Relaxed structures from a DFT study of Ruddlesden-Popper Ba2TiO4; (001) film at -2% biaxial strain

They can include metastable forms, forms that only their symmetry keeps from distorting, and reference structures, such as a clean host or a free molecule. Many lattices were held, and may come from another functional. Learned potentials proposed many of the starting structures, and made any amorphous part.

A crystal, started in the Ruddlesden–Popper n = 1 structure (Ba2TiO4), relaxed in PBEsol while clamped as a (001) film:
{"group": "I4/mmm", "cell": {"a": 3.906, "c": 13.412}, "sites": [["Ba", "4e", 0, 0, 0.1454], ["O", "4c", 0, 0.5, 0], ["O", "4e", 0, 0, 0.3515], ["Ti", "2b", 0, 0, 0.5]]}

A crystal, started in the Ruddlesden–Popper n = 1 structure (Ba2TiO4), relaxed in r2SCAN+rVV10 while clamped as a (001) film:
{"group": "I4/mmm", "cell": {"a": 3.92, "c": 13.481}, "sites": [["Ba", "4e", 0, 0, 0.1459], ["O", "4c", 0, 0.5, 0], ["O", "4e", 0, 0, 0.3521], ["Ti", "2b", 0, 0, 0.5]]}

A crystal, started in the Ruddlesden–Popper n = 1 structure (Ba2TiO4), relaxed in LDA while clamped as a (001) film:
{"group": "I4/mmm", "cell": {"a": 3.865, "c": 13.3}, "sites": [["Ba", "4e", 0, 0, 0.1459], ["O", "4c", 0, 0.5, 0], ["O", "4e", 0, 0, 0.3512], ["Ti", "2b", 0, 0, 0.5]]}
